Relaxed structures: Fm-3m Na2Se(111) on R-3m Al4C3(0001)

4 cells of Na2Se(111) on 9 of Al4C3(0001), with [01-1] along [1-210]; the film is strained by +4.9% and +4.9% in the plane and −2.7% along its normal. The learned potential PET-MAD placed the film on the substrate, for up to three pairs of terminations. DFT then relaxed up to 6 Å on each side of the interface, with the rest of the substrate held and the rest of the film rigid, and the same atoms of each slab alone.

The interface (108 Al, 81 C, 40 Na and 20 Se atoms), relaxed in r2SCAN+rVV10:
249
Lattice="9.9913 0 0 -4.9956 8.6527 0 0 0 56" pbc="T T F"
Al -0.002 1.918 7.029
Al 3.329 1.918 7.029
Al 6.659 1.918 7.029
Al -1.667 4.802 7.029
Al 1.663 4.802 7.029
Al 4.994 4.802 7.029
Al -3.332 7.687 7.029
Al -0.002 7.687 7.029
Al 3.329 7.687 7.029
C 1.663 2.879 7.266
C 4.994 2.879 7.266
C 8.324 2.879 7.266
C -0.002 5.763 7.266
C 3.329 5.763 7.266
C 6.659 5.763 7.266
C -1.667 8.647 7.266
C 1.663 8.647 7.266
C 4.994 8.647 7.266
Al -1.663 2.881 9.207
Al 1.667 2.881 9.207
Al 4.997 2.881 9.207
Al -3.328 5.765 9.207
Al 0.002 5.765 9.207
Al 3.332 5.765 9.207
Al -4.994 8.649 9.207
Al -1.663 8.649 9.207
Al 1.667 8.649 9.207
C 0 1.919 10.214
C 3.33 1.919 10.214
C 6.661 1.919 10.214
C -1.665 4.804 10.214
C 1.665 4.804 10.214
C 4.996 4.804 10.214
C -3.33 7.688 10.214
C 0 7.688 10.214
C 3.33 7.688 10.214
Al 1.667 0.957 11.195
Al 4.997 0.957 11.195
Al 8.327 0.957 11.195
Al 0.001 3.841 11.195
Al 3.332 3.841 11.195
Al 6.662 3.841 11.195
Al -1.664 6.725 11.195
Al 1.666 6.725 11.195
Al 4.997 6.725 11.195
C 1.665 0.961 13.105
C 4.996 0.961 13.105
C 8.326 0.961 13.105
C 0 3.846 13.105
C 3.33 3.846 13.105
C 6.661 3.846 13.105
C -1.665 6.73 13.105
C 1.665 6.73 13.105
C 4.996 6.73 13.105
Al 0 1.923 13.442
Al 3.33 1.923 13.442
Al 6.661 1.923 13.442
Al -1.665 4.807 13.442
Al 1.665 4.807 13.442
Al 4.996 4.807 13.442
Al -3.33 7.691 13.442
Al 0 7.691 13.442
Al 3.33 7.691 13.442
Al 1.665 0.961 15.26
Al 4.996 0.961 15.26
Al 8.326 0.961 15.26
Al 0 3.846 15.26
Al 3.33 3.846 15.26
Al 6.661 3.846 15.26
Al -1.665 6.73 15.26
Al 1.665 6.73 15.26
Al 4.996 6.73 15.26
C 0 1.923 15.598
C 3.33 1.923 15.598
C 6.661 1.923 15.598
C -1.665 4.807 15.598
C 1.665 4.807 15.598
C 4.996 4.807 15.598
C -3.33 7.691 15.598
C 0 7.691 15.598
C 3.33 7.691 15.598
Al 0 1.923 17.51
Al 3.33 1.923 17.51
Al 6.661 1.923 17.51
Al -1.665 4.807 17.51
Al 1.665 4.807 17.51
Al 4.996 4.807 17.51
Al -3.33 7.691 17.51
Al 0 7.691 17.51
Al 3.33 7.691 17.51
C 1.665 0.961 18.501
C 4.996 0.961 18.501
C 8.326 0.961 18.501
C 0 3.846 18.501
C 3.33 3.846 18.501
C 6.661 3.846 18.501
C -1.665 6.73 18.501
C 1.665 6.73 18.501
C 4.996 6.73 18.501
Al 0 0 19.492
Al 3.33 0 19.492
Al 6.661 0 19.492
Al -1.665 2.884 19.492
Al 1.665 2.884 19.492
Al 4.996 2.884 19.492
Al -3.33 5.769 19.492
Al 0 5.769 19.492
Al 3.33 5.769 19.492
C 0 0 21.404
C 3.33 0 21.404
C 6.661 0 21.404
C -1.665 2.884 21.404
C 1.665 2.884 21.404
C 4.996 2.884 21.404
C -3.33 5.769 21.404
C 0 5.769 21.404
C 3.33 5.769 21.404
Al 1.665 0.961 21.741
Al 4.996 0.961 21.741
Al 8.326 0.961 21.741
Al 0 3.846 21.741
Al 3.33 3.846 21.741
Al 6.661 3.846 21.741
Al -1.665 6.73 21.741
Al 1.665 6.73 21.741
Al 4.996 6.73 21.741
Al 0 0 23.56
Al 3.33 0 23.56
Al 6.661 0 23.56
Al -1.665 2.884 23.56
Al 1.665 2.884 23.56
Al 4.996 2.884 23.56
Al -3.33 5.769 23.56
Al 0 5.769 23.56
Al 3.33 5.769 23.56
C 1.665 0.961 23.897
C 4.996 0.961 23.897
C 8.326 0.961 23.897
C 0 3.846 23.897
C 3.33 3.846 23.897
C 6.661 3.846 23.897
C -1.665 6.73 23.897
C 1.665 6.73 23.897
C 4.996 6.73 23.897
Al 1.665 0.975 25.806
Al 4.98 0.952 25.807
Al 8.343 0.953 25.807
Al 0.028 3.862 25.814
Al 3.302 3.862 25.814
Al 6.661 3.865 25.807
Al -1.653 6.723 25.806
Al 1.665 6.698 25.814
Al 4.984 6.724 25.806
C 3.334 0.002 26.789
C 9.989 0.002 26.79
C -1.651 2.893 26.783
C 1.665 2.904 26.824
C 4.982 2.893 26.782
C 0.017 5.759 26.825
C 3.314 5.759 26.824
C 6.661 5.765 26.79
C 1.665 8.637 26.782
Al 6.661 1.923 27.742
Al -3.329 7.692 27.7
Al 0.017 1.967 27.799
Al 3.315 1.967 27.799
Al -1.619 4.8 27.799
Al 4.95 4.8 27.798
Al 0.03 7.656 27.799
Al 3.301 7.656 27.798
Al 1.665 4.808 27.981
C 6.662 1.923 29.65
C -3.329 7.692 29.61
C -0.008 1.916 29.735
C 3.34 1.917 29.735
C -1.674 4.803 29.736
C 5.006 4.803 29.734
C 0 7.703 29.736
C 3.333 7.702 29.734
Al -3.33 5.793 29.769
Al -4.974 8.641 29.768
Al -1.685 8.642 29.771
Al 6.662 0.018 29.909
Al 5.011 2.876 29.908
Al 8.312 2.876 29.909
C 1.666 4.808 29.985
Al 1.666 2.812 30.232
Al -0.062 5.806 30.234
Al 3.395 5.806 30.23
Na 4.326 0.572 32.355
Na 9.012 0.575 32.356
Na 6.672 4.628 32.355
Na 1.672 4.808 32.604
Se 1.671 1.984 33.087
Se -0.774 6.221 33.086
Se 4.118 6.221 33.086
Se 6.668 1.924 33.335
Na -3.325 7.692 33.902
Na -0.836 3.361 34.095
Na 4.181 3.362 34.093
Na 1.673 7.705 34.093
Na 1.672 1.92 36.014
Na -0.83 6.253 36.014
Na 4.173 6.252 36.014
Na 6.667 1.924 36.152
Se -0.827 3.366 36.945
Se 4.169 3.366 36.945
Se -3.324 7.693 36.945
Se 1.671 7.693 36.945
Na 4.17 0.482 37.851
Na 9.165 0.482 37.851
Na 1.672 4.809 37.851
Na 6.668 4.809 37.851
Na -0.826 3.367 39.823
Na 4.17 3.367 39.823
Na -3.323 7.693 39.823
Na 1.672 7.693 39.823
Se 4.169 0.482 40.729
Se 9.165 0.482 40.729
Se 1.671 4.808 40.729
Se 6.667 4.808 40.729
Na 1.672 1.925 41.635
Na 6.668 1.925 41.635
Na -0.826 6.251 41.635
Na 4.17 6.251 41.635
Na 4.17 0.483 43.606
Na 9.166 0.483 43.606
Na 1.672 4.809 43.606
Na 6.668 4.809 43.606
Se 1.671 1.924 44.512
Se 6.667 1.924 44.512
Se -0.827 6.25 44.512
Se 4.169 6.25 44.512
Na -0.826 3.365 45.417
Na 4.17 3.365 45.417
Na -3.324 7.691 45.417
Na 1.672 7.691 45.417
Na 1.671 1.932 47.372
Na 6.667 1.932 47.372
Na -0.827 6.259 47.372
Na 4.169 6.259 47.372
Se -0.825 3.373 48.314
Se 4.17 3.373 48.314
Se -3.323 7.7 48.314
Se 1.673 7.7 48.314
Na 4.167 0.488 49.052
Na 9.163 0.488 49.052
Na 1.669 4.815 49.052
Na 6.665 4.815 49.052

The strained slab of Fm-3m Na2Se(111) alone (40 Na and 20 Se atoms), relaxed in r2SCAN+rVV10:
60
Lattice="9.9913 0 0 -4.9956 8.6527 0 0 0 30.24" pbc="T T F"
Na 4.173 0.481 6.795
Na 9.168 0.481 6.795
Na 1.675 4.807 6.795
Na 6.67 4.807 6.795
Se 1.677 1.92 7.535
Se 6.672 1.92 7.535
Se -0.821 6.247 7.535
Se 4.174 6.247 7.535
Na -0.823 3.363 8.477
Na 4.173 3.363 8.477
Na -3.32 7.689 8.477
Na 1.675 7.689 8.477
Na 1.672 1.919 10.431
Na 6.668 1.919 10.431
Na -0.826 6.245 10.431
Na 4.17 6.245 10.431
Se -0.827 3.361 11.338
Se 4.169 3.361 11.338
Se -3.324 7.687 11.338
Se 1.671 7.687 11.338
Na 4.17 0.477 12.244
Na 9.166 0.477 12.244
Na 1.672 4.803 12.244
Na 6.668 4.803 12.244
Na -0.825 3.361 14.216
Na 4.17 3.361 14.216
Na -3.323 7.688 14.216
Na 1.672 7.688 14.216
Se 4.169 0.476 15.122
Se 9.165 0.476 15.122
Se 1.671 4.803 15.122
Se 6.667 4.803 15.122
Na 1.672 1.919 16.027
Na 6.668 1.919 16.027
Na -0.826 6.245 16.027
Na 4.17 6.245 16.027
Na 4.17 0.477 17.999
Na 9.166 0.477 17.999
Na 1.672 4.803 17.999
Na 6.668 4.803 17.999
Se 1.671 1.919 18.905
Se 6.667 1.919 18.905
Se -0.827 6.245 18.905
Se 4.169 6.245 18.905
Na -0.826 3.359 19.81
Na 4.17 3.359 19.81
Na -3.324 7.686 19.81
Na 1.672 7.686 19.81
Na 1.671 1.927 21.765
Na 6.667 1.927 21.765
Na -0.827 6.253 21.765
Na 4.169 6.253 21.765
Se -0.825 3.368 22.706
Se 4.17 3.368 22.706
Se -3.323 7.694 22.706
Se 1.673 7.694 22.706
Na 4.168 0.483 23.445
Na 9.163 0.483 23.445
Na 1.67 4.809 23.445
Na 6.665 4.809 23.445
